Relaxed structures: I41/amd Sn(100) on P-3m1 SiTe2(0001)

2 cells of Sn(100) on 3 of SiTe2(0001), with [01-1] along [1-100]; the film is strained by +2.9% and −2.7% in the plane and +0.5% along its normal. The learned potential PET-MAD placed the film on the substrate, for up to three pairs of terminations. DFT then relaxed up to 6 Å on each side of the interface, with the rest of the substrate held and the rest of the film rigid, and the same atoms of each slab alone.

The interface (Si6Sn16Te12), relaxed in r2SCAN+rVV10:
34
Lattice="0 6.5574 0 -5.6788 -3.2787 0 0 0 34.56" pbc="T T F"
Te -5.658 1.085 6.518
Te -1.872 1.085 6.518
Te -3.765 4.364 6.518
Si -3.765 -0.004 8.129
Si -5.658 3.275 8.129
Si -1.872 3.275 8.129
Te -5.662 -1.098 9.752
Te -3.769 2.181 9.752
Te -1.877 5.459 9.752
Te -3.764 -2.171 13.152
Te -5.651 1.116 13.153
Te -1.874 1.114 13.166
Si -3.774 0.009 14.716
Si -5.632 3.293 14.715
Si -1.859 3.329 14.706
Te -5.646 -1.064 16.373
Te -1.863 -1.076 16.356
Te -3.765 2.22 16.367
Sn -1.709 1.155 19.119
Sn -4.451 -0.442 19.329
Sn -4.97 2.581 19.294
Sn -2.08 4.18 19.288
Sn -1.963 0.965 22.192
Sn -4.984 -0.707 22.266
Sn -4.352 2.85 22.257
Sn -1.646 4.539 22.255
Sn -4.467 -0.448 25.213
Sn -1.627 1.192 25.213
Sn -4.858 2.604 25.211
Sn -2.018 4.243 25.211
Sn -4.784 -0.63 28.163
Sn -1.944 1.009 28.163
Sn -4.538 2.792 28.161
Sn -1.699 4.432 28.161

The strained slab of I41/amd Sn(100) alone (Sn16), relaxed in r2SCAN+rVV10:
16
Lattice="0 6.5574 0 -5.6788 -3.2787 0 0 0 22.4" pbc="T T F"
Sn -4.604 2.773 6.749
Sn -1.761 4.406 6.75
Sn -4.76 -0.58 6.752
Sn -1.924 1.058 6.752
Sn -4.731 -0.596 9.712
Sn -1.881 1.043 9.712
Sn -4.632 2.782 9.71
Sn -1.801 4.428 9.711
Sn -4.478 -0.434 12.681
Sn -1.639 1.205 12.681
Sn -4.869 2.618 12.679
Sn -2.03 4.257 12.679
Sn -4.795 -0.616 15.63
Sn -1.956 1.023 15.63
Sn -4.55 2.806 15.628
Sn -1.71 4.446 15.628
